Relaxed structures from a DFT study of these cases:
- the reaction Ga* + CO(g) → Ga(CO)* at a top Ga atom (originally bonded to 3 F and 2 O) on fluorinated β-Ga2O3(010), with 11.6 F per nm²
- the reaction Ga(CO)* + 3 F* → Ga vacancy + GaF3(CO)(g) at a top Ga atom (originally bonded to 3 F and 2 O) on fluorinated β-Ga2O3(010), with 11.6 F per nm²
- the reaction Ga* + 3 F* → Ga vacancy + GaF3(g) at a top Ga atom (originally bonded to 3 F and 2 O) on fluorinated β-Ga2O3(010), with 11.6 F per nm²
- the reaction Ga* + 3 F* + CO(g) → Ga vacancy + GaF3(CO)(g) at a top Ga atom (originally bonded to 3 F and 2 O) on fluorinated β-Ga2O3(010), with 11.6 F per nm²
- the vacancy left by removing a top Ga atom (originally bonded to 3 F and 2 O) and 3 F on fluorinated β-Ga2O3(010), with 11.6 F per nm²
- a top Ga atom (originally bonded to 3 F and 2 O) carrying 1 CO on fluorinated β-Ga2O3(010), with 11.6 F per nm²

They can include metastable forms and reference structures, such as a clean host or a free molecule. Learned potentials proposed many of the starting structures, and made any amorphous part.

A slab (1 C, 32 F, 48 Ga and 57 O atoms), relaxed in r2SCAN+rVV10 with the first 48 atoms held:
138
Lattice="11.595 0 0 -2.9132 11.8541 0 0 0 30" pbc="T T F"
F 0.421 1.846 6.002
F 6.207 1.847 6.006
F 2.45 10.017 6.001
F 8.243 10.016 6
F 1.438 5.93 6.186
F 7.235 5.929 6.186
F 4.337 5.929 6.371
F 10.134 5.93 6.371
Ga 0.072 5.023 7.224
Ga 5.868 5.022 7.224
Ga 2.802 6.839 7.224
Ga 8.6 6.838 7.224
F 1.545 0.019 7.572
F 7.342 0.02 7.572
Ga 1.18 1.976 7.566
Ga 6.975 1.976 7.567
O 1.456 3.825 7.609
F 4.438 3.794 7.647
O 7.253 3.825 7.608
F 10.237 3.793 7.646
O 1.418 8.035 7.608
O 7.216 8.034 7.609
F -1.565 8.067 7.646
F 4.232 8.066 7.645
Ga 1.692 9.885 7.566
Ga 7.489 9.884 7.566
F 1.327 11.842 7.574
F 7.126 11.844 7.573
O 0.003 5.939 8.832
O 2.871 5.923 8.832
O 5.801 5.938 8.832
O 8.669 5.922 8.832
O 2.711 2.022 8.922
O 8.508 2.022 8.923
Ga 2.882 4.02 8.894
Ga 8.68 4.019 8.893
Ga -0.009 7.841 8.893
Ga 5.79 7.84 8.894
O 0.161 9.838 8.921
O 5.959 9.839 8.92
Ga 4.268 1.071 9.055
Ga 10.066 1.071 9.054
O 0.104 1.823 9.086
O 5.9 1.823 9.087
O 2.77 10.037 9.085
O 8.567 10.038 9.085
Ga -1.396 10.79 9.053
Ga 4.402 10.79 9.053
Ga -0.034 4.85 10.32
Ga 5.765 4.847 10.319
Ga 2.906 7.012 10.322
Ga 8.71 7.012 10.321
O 4.159 3.97 10.372
O 9.956 3.97 10.373
O -1.283 7.898 10.374
O 4.513 7.891 10.375
O 1.539 3.849 10.468
O 7.335 3.844 10.47
O 1.339 8.021 10.472
O 7.133 8.008 10.467
O 4.265 0.073 10.606
O 10.064 0.057 10.586
Ga 1.346 1.856 10.559
Ga 7.135 1.853 10.563
Ga 1.532 10.014 10.567
Ga 7.329 9.999 10.559
O -1.393 11.799 10.585
O 4.411 11.797 10.586
Ga 2.986 4.076 11.885
Ga 8.783 4.073 11.889
O 0.065 5.883 11.853
O 5.864 5.865 11.863
O 2.812 5.992 11.865
O 8.609 5.986 11.86
Ga -0.106 7.798 11.893
Ga 5.688 7.777 11.889
O 2.792 2.083 11.988
O 8.591 2.082 11.98
O 0.088 9.787 11.992
O 5.883 9.767 11.983
Ga 10.161 1.078 12.126
O 5.972 1.949 12.087
O 0.168 1.965 12.072
O 2.693 9.927 12.092
O 8.503 9.886 12.074
Ga -1.491 10.775 12.124
Ga 4.315 10.777 12.129
Ga 4.363 1.073 12.175
O 4.225 4.106 13.366
O 10.025 4.117 13.365
Ga 5.862 4.849 13.393
Ga 0.054 4.88 13.387
Ga 2.813 7.009 13.396
Ga 8.617 6.99 13.396
O -1.347 7.743 13.368
O 4.454 7.738 13.369
Ga 1.437 1.913 13.549
O 1.609 3.929 13.508
O 7.423 3.908 13.525
O 7.059 7.937 13.529
O 1.258 7.954 13.53
O 1.456 0.009 13.611
Ga 7.256 1.898 13.559
Ga 7.229 9.94 13.553
Ga 1.437 9.976 13.591
O 7.226 11.843 13.615
O 4.377 11.852 13.62
O 4.335 0.034 13.715
O 2.822 2.131 14.847
F 5.729 2.14 14.804
O 8.681 2.103 14.84
F -0.112 2.151 14.801
O 0 9.75 14.845
F 2.998 9.693 14.782
F 8.779 9.708 14.808
Ga 3.11 3.973 14.854
Ga 8.947 3.951 14.879
F 0.096 5.942 14.882
F 2.791 5.919 14.884
F 5.889 5.925 14.88
F 8.586 5.913 14.88
Ga -0.266 7.904 14.882
Ga 5.537 7.888 14.882
O 5.82 9.734 14.851
Ga 10.07 0.908 15.222
Ga -1.395 10.941 15.214
Ga 4.451 10.931 15.231
Ga 4.234 0.99 15.332
F 11.592 0.003 16.073
F 3.038 11.787 16.122
F -0.1 11.838 16.285
F 5.851 11.844 16.27
F 3.883 4.066 16.438
F 9.664 4.089 16.464
F 4.798 7.747 16.456
F -1.004 7.762 16.457
C 4.584 1.819 17.296
O 4.842 2.123 18.34

A molecule (1 C, 3 F, 1 Ga and 1 O atoms), relaxed in r2SCAN+rVV10:
6
pbc="F F F"
Ga 0.018 0.395 0.735
F -1.654 0.162 1.129
F 1.199 -0.629 1.485
F 0.521 1.936 0.122
C -0.03 -0.668 -1.243
O -0.053 -1.196 -2.227
